Relaxed structures: amorphous SiO2/HfO2 with an oxide layer of 75% Be and 25% Na

Each slab has the added oxide between SiO2 below and HfO2 above. Learned potentials melted, quenched and relaxed it. DFT then relaxed only its middle, for up to 12 steps.

A slab (Be6Hf24Na2O103Si24), relaxed in r2SCAN:
159
Lattice="10.5 0 0 0 10.5 0 0 0 28" pbc="T T F"
O 5.676 0.878 5.286
O 5.989 3.707 5.418
O 4.788 8.552 5.502
O 7.83 5.786 5.694
O 5.156 6.067 6.049
O -0.001 6.681 6.141
Si 5.198 10.013 6.105
Si 5.959 2.256 6.168
Si 6.423 5.077 6.194
O 2.629 6.923 6.181
Si 4.192 7.309 6.408
Si 8.938 6.659 6.549
O 8.448 8.192 6.542
O 2.158 2.069 6.563
O 1.403 4.589 6.558
O 8.978 0.225 6.777
O 7.445 2.252 6.792
O 3.774 10.405 6.774
Si 1.363 6.176 6.881
O 10.113 2.678 7.084
O 6.44 9.789 7.127
Si 1.163 3.161 7.244
O 4.737 2.256 7.268
Si 8.029 9.513 7.334
Si 3.377 1.341 7.358
Si 8.837 1.728 7.389
O 6.666 4.734 7.788
O 4.245 7.67 8.006
O 8.926 6.031 8.059
O 1.363 6.406 8.509
O 6.693 7.176 8.629
Si 7.486 5.762 8.743
O 1.645 3.34 8.8
O 2.813 1.052 8.856
O 8.263 9.516 8.945
O 8.643 1.626 8.996
Si 5.213 7.354 9.246
Si 2.527 2.415 9.808
Si 8.143 0.34 9.86
O 4.659 5.947 9.887
Si 1.337 7.289 9.882
O 0.043 8.3 10.027
O 7.694 5.056 10.14
O 2.652 8.14 10.219
O 3.767 3.403 10.295
O 5.487 8.464 10.336
O 6.612 0.416 10.437
O 9.267 0.055 11.01
Si 4.371 4.767 10.957
O 1.781 1.894 11.124
O 1.137 6.292 11.212
Si 10.218 9.258 11.292
Si 5.796 9.722 11.268
Be 2.904 8.985 11.466
Si 7.324 4.961 11.704
O 4.217 10.011 11.725
O 5.724 4.569 11.815
O 1.183 9.905 11.771
O 3.374 5.31 12.15
O 7.566 6.496 12.238
Si 1.52 0.94 12.414
Si 2.167 6.314 12.439
O 8.085 3.825 12.468
O 9.456 8.473 12.484
O 6.78 9.431 12.49
O 2.708 7.906 12.806
Be 4.023 0.044 13.2
Na 8.572 0.645 13.21
O 0.22 1.433 13.205
Si 8.484 7.386 13.231
O 2.741 0.751 13.39
O 0.299 4.076 13.681
Be 8.131 3.732 13.986
O 1.678 6.231 14.035
Be 6.578 9.382 14.025
O 9.507 6.461 14.085
O 5.091 10.179 14.206
Si 10.428 2.645 14.31
Na 5.291 5.258 14.393
O 8.823 2.49 14.542
Be 0.171 5.379 14.458
Si 2.282 7.784 14.48
O 7.503 7.89 14.479
O 7.455 4.781 14.89
O 1.096 8.672 15.023
O 7.434 10.33 15.089
O 4.507 2.5 15.246
O 3.611 7.772 15.374
Hf 5.811 1.034 15.503
O 0.763 2.417 15.676
Hf 8.402 6.154 15.855
O 10.168 5.177 16.074
O 5.365 4.984 16.703
O 9.394 7.874 16.695
Hf 7.788 9.121 16.81
O 5.526 10.019 16.89
Hf 4.239 3.422 16.989
O 2.459 4.406 16.97
Hf 0.557 8.973 16.989
O 2.397 10.083 16.953
O 9.441 10.379 16.988
O 6.297 2.193 17.165
Hf 0.388 3.643 17.217
O 7.016 7.142 17.192
Hf 3.821 8.637 17.262
O 9.077 2.847 17.603
O 1.878 7.556 17.658
Be 7.601 3.021 18.175
O 3.998 1.836 18.303
Hf 5.922 5.818 18.403
O 4.27 7.096 18.4
O 0.824 1.971 18.485
Hf 2.479 5.772 18.525
Hf 2.354 0.704 18.617
Hf 5.881 0.755 18.63
Hf 9.429 1.072 18.61
O 7.461 9.769 18.717
O 7.303 4.431 18.831
O 0.792 4.736 18.943
O 0.62 9.883 18.943
O 4.17 4.568 18.979
O 4.077 9.834 19.012
O 7.578 1.775 19.185
O 2.367 0.494 20.636
O 5.867 0.498 20.637
O 9.36 0.499 20.637
O 2.368 5.744 20.635
O 5.865 5.747 20.635
O 9.359 5.748 20.636
O 2.372 3.218 20.827
O 5.872 3.221 20.833
O 9.371 3.222 20.833
O 2.372 8.469 20.828
O 5.872 8.471 20.833
O 9.37 8.473 20.833
Hf 0.621 4.335 21.119
Hf 4.121 4.336 21.12
Hf 7.62 4.338 21.122
Hf 0.622 9.585 21.12
Hf 4.123 9.585 21.121
Hf 7.62 9.588 21.124
Hf 2.372 1.749 22.22
Hf 5.871 1.75 22.223
Hf 9.37 1.752 22.222
Hf 2.372 6.998 22.218
Hf 5.872 6.998 22.221
Hf 9.37 7.001 22.221
O 0.618 0.456 22.59
O 4.122 0.455 22.592
O 7.617 0.459 22.597
O 0.624 2.897 22.646
O 4.119 2.897 22.647
O 7.622 2.9 22.648
O 0.618 5.706 22.588
O 4.121 5.704 22.591
O 7.616 5.708 22.594
O 0.624 8.146 22.645
O 4.121 8.146 22.647
O 7.623 8.149 22.649

A slab (Be6Hf24Na2O103Si24), relaxed in r2SCAN:
159
Lattice="10.5 0 0 0 10.5 0 0 0 28" pbc="T T F"
O 1.223 1.496 5.522
O 0.797 4.043 5.515
O 8.543 4.627 5.491
O 10.306 6.548 5.513
O 3.434 2.932 5.806
O 5.775 4.204 5.752
O 0.224 9.252 5.851
Si 10.056 5 5.995
Si 1.808 2.898 6.131
Si 1.114 0.074 6.303
Si 7.151 4.893 6.315
O 6.842 6.506 6.347
O 2.092 7.518 6.343
Si 0.482 7.724 6.395
O 2.669 10.062 6.356
Si 4.738 3.371 6.709
O 4.549 8.046 6.653
Si 3.081 8.616 6.991
Si 5.918 7.465 7.284
O 5.706 2.26 7.479
O 10.038 4.964 7.626
O 0.391 0.531 7.671
O 1.788 3.089 7.768
O 7.397 4.171 7.762
O 6.677 8.809 7.766
O 8.363 1.619 7.856
O 4.088 4.281 7.905
O 0.072 7.45 7.97
Si 7.131 2.637 8.246
Si 9.507 0.617 8.479
Si 2.647 4.184 8.641
O 1.87 5.605 8.63
O 5.611 6.534 8.576
O 2.691 8.867 8.556
O 8.942 9.605 8.584
Si 0.286 5.98 8.651
Si 7.537 9.067 9.111
O 6.6 10.299 9.815
O 7.377 2.623 9.862
O 9.734 1.239 9.966
Na 1.574 0.985 10.097
O 2.939 3.665 10.139
O 10.302 5.989 10.145
Si 5.915 6.962 10.099
O 7.347 7.79 10.073
Si 3.326 8.734 10.06
O 3.846 10.245 10.275
O 4.611 7.855 10.42
O 4.905 1.911 10.642
Si 5.332 0.341 10.719
Si 8.675 2.264 10.83
O 9.573 3.622 10.927
O 2.146 8.235 11.056
O 5.981 5.793 11.166
Si 3.752 2.864 11.344
Si 9.769 5.134 11.404
O 8.48 5.96 11.844
O 2.475 1.95 11.884
O 8.363 1.625 12.224
O 5.593 10.356 12.228
Si 7.022 5.586 12.43
O 4.388 3.699 12.516
O 0.333 5.232 12.628
Si 1.9 8.549 12.64
O 1.663 10.141 12.66
O 7.025 4.099 12.924
O 0.454 7.838 13.189
Si 2.235 1.082 13.254
Be 5.706 3.47 13.529
Na 3.918 5.744 13.505
O 6.639 6.784 13.501
O 3.014 7.977 13.633
Si 5.309 0.52 13.697
Be 7.904 1.786 13.682
O 3.726 0.876 13.838
O 6.238 1.851 13.84
Si 0.27 6.245 13.894
O 1.169 1.608 14.25
Be 10.429 8.799 14.463
O 9.323 6.457 14.588
O 5.344 4.326 14.827
O 8.969 9.11 14.75
O 5.644 9.927 14.825
O 8.864 1.484 14.943
O 1.471 5.965 14.912
Hf 7.68 7.47 15.008
Be 2.609 8.196 15.127
Be 0.002 1.927 15.243
O 1.158 8.892 15.376
O 0.378 3.223 16.182
O 3.461 8.787 16.331
Hf 8.638 10.444 16.327
O 3.479 6.188 16.513
O 6.844 6.236 16.456
O 0.091 0.75 16.568
O 3.337 3.643 16.586
Hf 5.043 4.88 16.568
O 7.085 8.817 16.63
O 3.503 0.812 16.731
O 6.87 0.946 16.67
Hf 1.643 4.8 16.733
Hf 5.242 10.128 16.817
Hf 1.823 10.153 16.907
O 10.281 5.693 17.092
O 9.501 8.843 17.452
Be 9.034 5.062 17.726
O 5.455 3.434 17.936
Hf 0.006 2.312 18.026
O 8.677 3.578 17.979
Hf 3.469 2.327 18.099
Hf 6.779 7.409 18.139
Hf 3.452 7.484 18.065
Hf 7.055 2.242 18.186
Hf 0.021 7.399 18.188
O 1.718 8.66 18.228
O 5.152 8.701 18.283
O 1.638 3.469 18.416
O 8.757 0.991 18.508
O 1.832 6.153 18.528
O 1.706 0.947 18.568
O 5.234 0.963 18.61
O 5.207 6.177 18.559
O 8.567 6.299 18.637
O 3.458 2.11 20.239
O 6.963 2.11 20.239
O 10.452 2.113 20.244
O 3.467 7.365 20.245
O 6.962 7.363 20.248
O 10.461 7.365 20.253
O 3.462 4.836 20.43
O 6.961 4.835 20.439
O 10.459 4.839 20.442
O 3.458 10.085 20.438
O 6.961 10.082 20.44
O 10.457 10.085 20.445
Hf 1.708 0.702 20.728
Hf 5.21 0.698 20.722
Hf 8.708 0.702 20.729
Hf 1.712 5.955 20.729
Hf 5.212 5.954 20.727
Hf 8.709 5.955 20.735
Hf 3.46 3.367 21.821
Hf 6.959 3.362 21.825
Hf 10.458 3.367 21.829
Hf 3.461 8.616 21.831
Hf 6.959 8.615 21.835
Hf 10.459 8.618 21.838
O 1.707 2.075 22.195
O 5.21 2.071 22.191
O 8.705 2.072 22.202
O 1.718 7.323 22.203
O 5.211 7.32 22.204
O 8.709 7.322 22.21
O 1.713 4.515 22.251
O 5.207 4.513 22.252
O 8.707 4.514 22.259
O 1.709 9.766 22.259
O 5.209 9.764 22.255
O 8.707 9.766 22.263

A slab (Be6Hf24Na2O103Si24), relaxed in r2SCAN:
159
Lattice="10.5 0 0 0 10.5 0 0 0 28" pbc="T T F"
O 5.078 5.465 5.446
O 4.267 8.167 5.392
O 4.216 2.88 5.52
O 3.462 0.288 5.635
O 9.48 2.924 5.832
O 1.594 2.156 5.914
O 6.843 3.628 5.885
O 1.657 8.867 6.031
Si 5.261 3.991 6.146
Si 5.203 6.975 6.071
Si 3.259 9.254 6.142
Si 3.172 1.799 6.191
O 6.788 7.422 6.174
O 10.28 0.239 6.267
O 8.656 5.58 6.355
O 9.494 8.159 6.403
Si 0.085 1.847 6.463
Si 8.335 3.964 6.459
Si 8.275 7.118 6.835
Si 0.212 9.227 6.754
O 4.516 6.729 7.511
O 3.715 9.208 7.713
O 3.427 1.845 7.802
O 4.916 3.97 7.758
O 8.313 3.641 8.04
O 0.013 2.103 8.065
O 0.502 9.185 8.373
O 8.092 7.309 8.456
Si 3.869 7.798 8.511
Si 4.4 2.756 8.731
Si 9.313 2.744 8.933
O 2.362 7.375 8.938
O 5.733 1.923 9.126
O 8.363 1.525 9.385
Si 0.98 8.165 9.533
O 4.884 8.005 9.737
O 3.555 3.111 10.045
Si 8.406 7.31 10.017
Si 7.011 2.042 10.124
O 10.102 3.57 10.108
O 10.075 7.431 10.078
O 7.132 3.613 10.386
O 1.989 0.999 10.653
O 7.394 8.415 10.705
O 7.996 5.965 10.841
O 1.408 9.016 10.858
Si 5.748 8.533 11.035
Si 2.903 2.23 11.249
Si 6.842 4.866 11.345
O 5.309 5.247 11.275
O 5.319 10.039 11.342
Si 1.1 10.476 11.537
O 9.994 0.307 11.623
O 7.359 1.361 11.6
Si 0.188 3.641 11.621
O 1.716 3.164 11.879
Be 4.439 6.285 11.938
O 0.282 5.193 12.166
Si 8.859 1.288 12.309
O 4.04 1.725 12.278
O 2.895 6.264 12.255
O 5.207 7.615 12.257
Be 5.11 0.602 12.376
O 9.622 2.725 12.473
Na 3.109 8.578 12.522
O 7.29 4.463 12.848
Na 8.987 6.449 12.894
Si 1.521 5.958 13.002
O 1.759 10.425 13.021
O 0.856 7.345 13.553
O 8.45 0.724 13.778
O 5.711 0.376 13.892
O 7.48 8.864 14.245
O 1.775 4.976 14.276
Si 7.188 10.481 14.464
Hf 6.663 4.341 14.715
O 7.655 6.297 14.723
Be 5.083 1.564 14.824
Be 0.442 8.099 14.798
Hf 1.924 0.546 14.928
O 1.206 2.395 14.851
O 6.198 2.525 15.089
O 4.913 5.102 15.1
Si 6.931 7.643 15.177
O 0.278 9.638 15.221
Si 1.333 3.901 15.365
O 3.282 9.421 15.54
O 3.768 1.323 15.573
O 5.384 7.709 15.565
Be 3.896 8.063 15.716
O 10.234 7.378 15.996
O 7.349 0.041 16.096
O 0.01 4.36 16.219
O 7.755 4.465 16.531
O 2.465 4.092 16.577
O 2.936 7.163 16.58
O 7.778 7.814 16.667
Hf 9.374 9.322 16.659
Hf 4.076 5.452 16.811
Hf 9.292 5.844 16.867
O 1.801 0.616 17.052
Hf 3.798 10.439 17.261
O 9.316 0.631 17.526
O 4.983 3.822 17.705
O 5.149 1.315 17.929
O 5.466 9.346 17.904
O 5.604 6.146 17.994
Hf 7.093 0.639 18.084
Be 4.261 2.564 18.058
O 0.206 9.02 18.142
Hf 1.688 7.565 18.223
Hf 1.368 4.119 18.348
Hf 6.818 4.288 18.285
O 0.305 5.95 18.257
Hf 6.574 7.825 18.353
Hf 0.541 0.734 18.518
O 7.659 2.468 18.72
O 0.162 2.639 18.671
O 8.114 5.932 18.69
O 2.846 9.257 18.717
O 2.913 2.565 18.785
O 2.819 5.808 18.764
O 7.98 9.368 18.763
O 1.607 0.661 20.396
O 6.856 0.658 20.397
O 1.606 4.159 20.398
O 6.854 4.161 20.398
O 1.606 7.661 20.395
O 6.857 7.656 20.395
O 4.134 0.661 20.597
O 9.386 0.657 20.596
O 4.134 4.163 20.596
O 9.384 4.155 20.597
O 4.135 7.661 20.594
O 9.385 7.658 20.594
Hf 3.024 2.412 20.881
Hf 8.273 2.406 20.882
Hf 3.023 5.912 20.881
Hf 8.274 5.907 20.881
Hf 3.024 9.41 20.881
Hf 8.274 9.409 20.881
Hf 0.362 0.656 21.984
Hf 5.609 0.659 21.983
Hf 0.36 4.155 21.984
Hf 5.609 4.16 21.984
Hf 0.359 7.656 21.982
Hf 5.612 7.659 21.983
O 1.657 2.408 22.354
O 4.464 2.413 22.409
O 6.904 2.408 22.353
O 9.716 2.406 22.409
O 1.658 5.91 22.355
O 4.466 5.913 22.408
O 6.908 5.912 22.355
O 9.717 5.907 22.406
O 1.657 9.408 22.354
O 4.466 9.409 22.408
O 6.906 9.412 22.353
O 9.716 9.407 22.408

A slab (Be6Hf24Na2O103Si24), relaxed in r2SCAN:
159
Lattice="10.5 0 0 0 10.5 0 0 0 28" pbc="T T F"
O 6.141 0.869 5.357
O 5.346 5.989 5.535
O 4.824 8.987 5.478
O 8.602 1.873 5.644
O 6.362 3.542 5.583
O 3.577 0.885 5.977
Si 7.016 2.098 5.983
Si 4.957 0.007 6.085
O 0.947 1.643 6.117
O 10.083 3.88 6.106
Si 5.143 7.518 6.145
O 1.465 5.712 6.211
O 9.335 6.486 6.168
Si 9.977 2.309 6.452
Si 5.979 4.816 6.513
O 6.708 7.78 6.625
Si 10.425 5.354 6.663
Si 2.174 0.802 6.798
O 1.809 9.721 6.769
Si 7.979 6.825 7.043
O 3.753 7.246 7.008
O 7.331 5.355 7.232
Si 2.366 6.455 7.362
O 6.782 2.084 7.596
O 5.356 10.391 7.682
O 5.014 4.557 7.793
O 1.222 7.476 7.907
O 9.706 1.882 7.999
Si 1.21 9.049 8.117
O 10.347 5.186 8.278
O 2.41 1.189 8.394
O 8.545 7.534 8.363
O 10.334 9.829 8.392
Si 6.513 0.741 8.453
O 2.702 5.34 8.489
O 7.905 10.429 8.472
Si 9.359 0.531 8.833
Si 4.13 4.897 9.11
O 2.022 9.443 9.501
O 4.77 6.351 9.656
Si 2.479 0.476 9.821
Si 9.861 5.034 9.826
O 6.135 0.841 10.028
Si 8.54 7.587 10.013
O 4.178 3.789 10.188
O 8.41 4.442 10.207
O 9.581 0.793 10.397
O 9.774 6.602 10.433
O 5.456 8.742 10.495
O 1.671 1.606 10.616
O 0.415 4.049 10.607
O 7.178 6.736 10.645
O 3.788 0.304 10.712
O 8.431 9.04 10.748
Si 5.542 7.166 10.759
Si 5.278 10.28 10.973
Be 7.435 5.123 11.109
Na 5.504 2.665 11.389
Si 1.226 2.91 11.386
Si 8.966 10.413 11.617
O 2.413 3.685 12.19
O 6.611 4.625 12.348
O 5.105 6.739 12.278
O 5.677 0.034 12.468
O 8.37 1.171 12.516
O 0.494 2.112 12.652
O 9.862 9.667 12.731
Be 9.494 2.087 13.062
Si 5.527 5.462 13.219
Si 2.649 4.457 13.574
O 4.291 4.485 13.729
O 7.741 8.312 13.72
Be 1.536 1.911 13.842
O 2.135 5.927 13.873
Be 5.558 10.172 13.939
Si 9.149 8.994 14.05
O 9.399 3.092 14.243
Be 6.42 7.803 14.214
Na 7.252 2.313 14.295
O 10.25 7.844 14.38
O 1.65 3.447 14.548
O 5.247 8.733 14.505
O 6.118 6.175 14.594
O 2.11 0.858 14.658
O 5.754 0.83 14.924
Si 0.074 3.579 15.226
Hf 1.306 7.177 15.185
O 9.023 10.096 15.244
O 2.564 8.701 15.49
Be 4.217 8.483 15.639
O 10.482 5.13 15.688
Hf 2.51 0.129 16.397
O 0.075 2.53 16.484
O 4.267 7.12 16.559
O 7.607 1.949 16.696
Hf 5.735 0.815 16.826
Hf 5.957 6.019 16.758
O 7.701 7.216 16.771
O 3.852 1.736 16.881
O 7.603 4.704 16.943
O 4.468 9.646 16.881
Hf 9.143 0.473 17.018
O 0.397 7.313 16.973
O 0.617 10.366 17.034
Hf 9.29 5.903 17.206
O 7.169 10.033 17.466
O 5.146 4.509 17.713
O 2.194 4.217 17.911
Hf 3.82 3.127 18.324
Hf 7.67 3.152 18.282
Hf 3.864 8.136 18.34
Hf 0.661 3.115 18.386
Hf 7.672 8.388 18.416
Hf 0.697 8.685 18.416
O 2.489 9.597 18.401
O 9.528 4.383 18.48
O 9.341 9.566 18.519
O 5.848 2.023 18.737
O 5.833 7.269 18.717
O 9.246 1.833 18.775
O 2.179 1.852 18.916
O 2.265 7.128 18.88
O 9.229 7.058 18.893
O 0.532 3.046 20.489
O 4.025 3.048 20.487
O 7.533 3.045 20.486
O 0.531 8.295 20.484
O 4.026 8.298 20.484
O 7.533 8.296 20.481
O 0.535 0.519 20.679
O 4.033 0.523 20.678
O 7.535 0.521 20.68
O 0.536 5.768 20.68
O 4.033 5.772 20.679
O 7.535 5.77 20.673
Hf 2.283 1.64 20.971
Hf 5.785 1.638 20.97
Hf 9.285 1.637 20.971
Hf 2.283 6.889 20.97
Hf 5.786 6.887 20.965
Hf 9.286 6.887 20.967
Hf 0.535 4.302 22.073
Hf 4.034 4.305 22.07
Hf 7.536 4.304 22.067
Hf 7.535 9.55 22.067
Hf 0.534 9.551 22.069
Hf 4.033 9.554 22.068
O 2.283 3.012 22.443
O 5.783 3.013 22.438
O 9.285 3.01 22.442
O 2.281 8.262 22.439
O 5.784 8.261 22.433
O 9.283 8.259 22.436
O 2.285 0.204 22.498
O 5.784 0.202 22.497
O 9.285 0.2 22.498
O 2.286 5.455 22.5
O 5.787 5.453 22.494
O 9.283 5.453 22.496

A slab (Be6Hf24Na2O103Si24), relaxed in r2SCAN:
159
Lattice="10.5 0 0 0 10.5 0 0 0 28" pbc="T T F"
O 1.266 4.502 5.448
O 9.204 5.132 5.625
O 0.423 7.21 5.557
O 2.024 1.841 5.774
O 6.231 4.824 5.813
O 1.295 9.807 5.841
O 7.524 7.031 5.882
Si 0.225 5.643 6.013
O 9.134 9.117 5.996
O 6.347 9.361 5.963
O 3.734 3.728 6.157
Si 7.704 5.474 6.22
Si 2.143 3.384 6.277
Si 0.193 8.676 6.282
Si 7.675 8.526 6.443
O 3.873 10.435 6.365
Si 2.305 0.413 6.507
Si 4.957 4.532 6.842
Si 5.14 9.681 7.038
O 4.251 5.845 7.48
O 0.579 5.734 7.607
O 1.551 3.405 7.819
O 7.866 5.01 7.768
O 4.654 8.32 7.778
O 0.396 8.59 7.873
O 2.048 0.667 8.091
O 5.615 3.677 8.059
O 7.579 8.41 8.069
O 5.914 10.472 8.24
O 7.849 2.363 8.508
Si 7.139 3.821 8.588
Si 4.088 7.032 8.568
Si 1.022 4.642 8.731
O 2.556 7.418 8.918
Si 7.001 9.549 9.063
Si 1.189 8.236 9.221
Na 8.909 6.292 9.322
O 10.184 4.409 9.546
O 8.288 10.491 9.494
Si 1.826 0.633 9.659
O 2.158 4.886 9.916
O 4.872 6.451 9.879
O 0.332 1.188 9.994
O 1.754 9.549 10.011
Si 7.402 2.192 10.12
O 3.097 1.529 10.215
O 7.232 3.89 10.213
O 5.879 1.652 10.325
O 0.176 7.442 10.276
O 6.346 8.859 10.314
Si 9.447 0.521 10.576
O 4.552 3.868 10.69
Si 4.442 2.258 10.79
O 8.621 1.859 11.12
Si 4.795 5.429 11.159
Na 9.429 3.97 11.541
Si 2.078 4.906 11.553
O 9.791 9.912 11.598
Si 10.287 6.946 11.843
Si 5.999 9.368 11.833
O 8.651 6.482 11.863
O 4.425 9.686 11.938
O 3.415 5.738 11.992
O 0.682 5.58 12.063
O 6.122 5.598 12.077
O 6.935 0.105 12.269
O 4.316 1.944 12.404
O 2.132 3.455 12.359
O 6.502 8.072 12.678
Si 7.203 6.634 12.773
Be 4.05 0.25 12.95
O 0.032 7.937 13.041
Be 9.889 9.323 12.969
Si 2.992 2.433 13.305
O 2.431 0.877 13.503
Be 6.709 0.821 13.568
O 5.211 0.265 14.085
O 9.325 10.028 14.168
O 7.439 6.376 14.348
Be 9.163 1.023 14.535
O 7.612 1.545 14.594
O 3.475 2.879 14.738
Be 1.454 0.861 14.762
O 0.106 1.638 14.822
O 7.021 9.058 15.259
Si 5.568 9.762 15.278
Be 8.563 9.529 15.376
O 4.538 8.643 15.724
O 1.997 0.635 16.267
Hf 7.342 7.037 16.265
O 9.085 8.379 16.355
O 5.547 0.422 16.493
O 8.824 0.412 16.526
O 5.515 3.085 16.507
O 1.92 5.942 16.528
O 9.045 5.907 16.533
O 5.416 6.159 16.546
O 1.856 8.433 16.526
O 8.917 3.076 16.567
Hf 7.218 1.975 16.732
Hf 3.654 2.193 16.673
O 1.835 3.129 16.678
Hf 3.561 7.21 16.825
Hf 0.147 2.054 16.868
Hf 0.227 7.231 16.916
O 7.006 8.639 17.901
Hf 5.505 4.652 17.997
Hf 1.927 9.89 17.965
Hf 1.907 4.602 18.073
Hf 8.881 4.573 18.063
Hf 8.819 9.699 18.097
O 3.724 3.555 18.189
Hf 5.391 9.806 18.201
O 7.172 3.447 18.285
O 0.14 8.718 18.328
O 3.713 8.679 18.262
O 0.243 0.738 18.437
O 3.663 0.771 18.392
O 0.129 3.526 18.375
O 7.219 5.981 18.415
O 7.162 0.713 18.508
O 0.22 6.04 18.531
O 3.663 6.029 18.505
O 1.935 4.889 20.157
O 5.438 4.88 20.16
O 8.935 4.884 20.157
O 1.93 10.135 20.157
O 5.436 10.131 20.162
O 8.926 10.134 20.16
O 1.933 7.411 20.342
O 8.93 7.409 20.347
O 1.935 2.159 20.358
O 5.435 2.156 20.365
O 8.933 2.159 20.361
O 5.432 7.405 20.35
Hf 0.182 1.045 20.646
Hf 0.181 6.294 20.635
Hf 3.681 6.292 20.64
Hf 7.182 6.29 20.64
Hf 3.683 1.045 20.652
Hf 7.184 1.042 20.654
Hf 1.935 3.631 21.743
Hf 5.437 3.627 21.747
Hf 8.937 3.63 21.745
Hf 1.931 8.875 21.736
Hf 5.433 8.872 21.74
Hf 8.931 8.873 21.739
O 0.184 4.92 22.108
O 3.682 4.918 22.112
O 7.187 4.917 22.115
O 0.178 10.164 22.111
O 3.678 10.163 22.115
O 7.181 10.161 22.12
O 0.186 2.479 22.174
O 3.684 2.479 22.179
O 7.186 2.477 22.181
O 0.183 7.723 22.162
O 3.679 7.723 22.166
O 7.182 7.721 22.167

A slab (Be6Hf24Na2O103Si24), relaxed in r2SCAN:
159
Lattice="10.5 0 0 0 10.5 0 0 0 28" pbc="T T F"
O 4.432 2.27 5.32
O 1.666 3.479 5.437
O 6.175 0.134 5.605
O 7.003 2.709 5.738
O 9.395 3.806 5.664
Si 5.783 1.675 6.047
O 8.606 9.774 5.989
Si 3.135 2.977 6.053
O 7.207 5.324 6.28
O 6.801 7.912 6.262
O 0.163 8.031 6.312
Si 0.353 3.848 6.388
Si 7.929 3.869 6.39
Si 7.053 9.508 6.431
O 0.58 0.2 6.545
O 3.737 4.37 6.618
Si 10.016 9.482 6.728
O 2.503 6.864 6.764
O 0.433 5.36 7.005
O 2.725 1.775 7.058
Si 6.63 6.561 7.167
Si 0.928 6.899 7.218
Si 3.577 5.791 7.364
Si 1.262 1.297 7.548
O 0.365 2.667 7.535
O 5.041 6.431 7.455
O 5.627 1.62 7.681
O 8.175 3.65 7.977
O 6.676 9.743 8.004
O 9.646 9.429 8.296
O 7.392 6.573 8.611
Si 6.426 0.661 8.739
O 2.892 5.455 8.795
O 0.65 7.372 8.773
O 1.536 0.612 8.977
O 7.923 1.244 9.002
Si 8.097 2.836 9.355
Si 10.212 8.497 9.498
O 5.513 0.592 10.032
Si 8.058 6.516 10.107
O 9.446 2.89 10.235
O 6.928 3.611 10.241
Si 3.05 4.872 10.282
O 8.926 7.861 10.282
O 2.444 3.368 10.405
Si 1.668 0.021 10.462
O 4.625 4.718 10.602
O 0.575 9.328 10.573
O 9.053 5.359 10.727
O 3.18 9.993 10.698
O 6.639 6.313 11.001
Si 6.099 4.663 11.18
Si 4.734 10.226 11.155
O 2.266 5.868 11.266
O 5.582 8.895 11.398
O 1.257 1.227 11.464
Si 9.545 3.942 11.457
Be 5.416 7.424 11.59
Si 1.782 2.731 11.742
O 0.543 3.758 12.104
O 4.293 6.92 12.418
O 4.73 0.676 12.471
Si 2.723 6.658 12.634
O 8.635 3.55 12.709
O 6.246 4.446 12.745
O 2.862 2.596 12.948
O 1.756 7.883 12.96
Si 3.714 1.314 13.566
Si 7.543 4.216 13.771
O 2.478 5.505 13.835
Be 0.705 8.305 13.948
O 2.736 0.185 14.086
O 8.285 5.566 14.227
Na 5.592 8.908 14.185
Na 0.161 4.901 14.39
O 0.26 9.816 14.403
O 7.21 0.469 14.64
O 4.667 1.831 14.79
O 7.079 3.154 14.846
O 10.454 7.294 14.888
Be 1.553 0.05 14.985
Be 6.404 1.778 14.968
Be 8.851 6.812 14.974
O 7.833 8.149 14.993
Hf 8.817 10.001 15.079
Si 3.263 5.719 15.24
O 3.959 7.173 15.172
O 4.174 4.463 15.679
O 1.633 0.777 16.397
O 9.671 3.854 16.458
O 2.131 5.974 16.502
O 9.318 0.934 16.56
Hf 4.002 2.659 16.633
O 5.63 9.13 16.636
O 8.995 6.456 16.701
O 2.199 8.678 16.739
O 2.095 3.304 16.826
O 9.236 8.937 16.814
O 5.928 1.755 16.945
O 5.786 6.551 16.878
Hf 0.432 7.648 16.942
Hf 0.326 2.387 17.087
Hf 4.069 7.825 17.085
Hf 7.375 7.807 17.06
Be 7.091 2.407 17.742
O 7.314 3.907 18.042
Hf 9.181 4.973 18.084
Hf 5.65 0.016 18.17
Hf 2.146 10.265 18.164
O 4.141 3.936 18.272
Hf 2.159 4.859 18.259
Hf 5.732 5.19 18.296
Hf 9.215 10.334 18.303
O 3.785 1.266 18.356
O 0.484 6.363 18.527
O 0.443 9.135 18.491
O 3.962 9.302 18.526
O 7.376 9.295 18.455
O 0.399 3.835 18.638
O 0.41 1.178 18.726
O 7.542 1.303 18.725
O 7.48 6.446 18.739
O 3.864 6.47 18.657
O 2.187 0.081 20.341
O 5.688 0.085 20.341
O 9.195 0.081 20.342
O 2.186 5.331 20.342
O 5.685 5.334 20.34
O 9.194 5.333 20.342
O 2.186 2.61 20.537
O 5.683 2.612 20.534
O 9.184 2.61 20.539
O 2.183 7.859 20.541
O 5.683 7.861 20.538
O 9.18 7.859 20.54
Hf 0.435 1.496 20.825
Hf 3.934 1.498 20.825
Hf 7.433 1.5 20.826
Hf 0.432 6.747 20.828
Hf 3.932 6.749 20.827
Hf 7.431 6.748 20.828
Hf 2.186 4.083 21.926
Hf 5.684 4.084 21.925
Hf 9.187 4.083 21.926
Hf 2.184 9.334 21.927
Hf 5.684 9.334 21.926
Hf 9.184 9.333 21.927
O 0.436 0.127 22.299
O 3.933 0.129 22.297
O 7.436 0.128 22.296
O 0.435 2.937 22.349
O 0.436 5.378 22.301
O 3.934 5.379 22.299
O 7.435 5.377 22.297
O 3.936 2.938 22.351
O 7.432 2.938 22.35
O 0.431 8.187 22.351
O 3.934 8.189 22.352
O 7.43 8.187 22.354
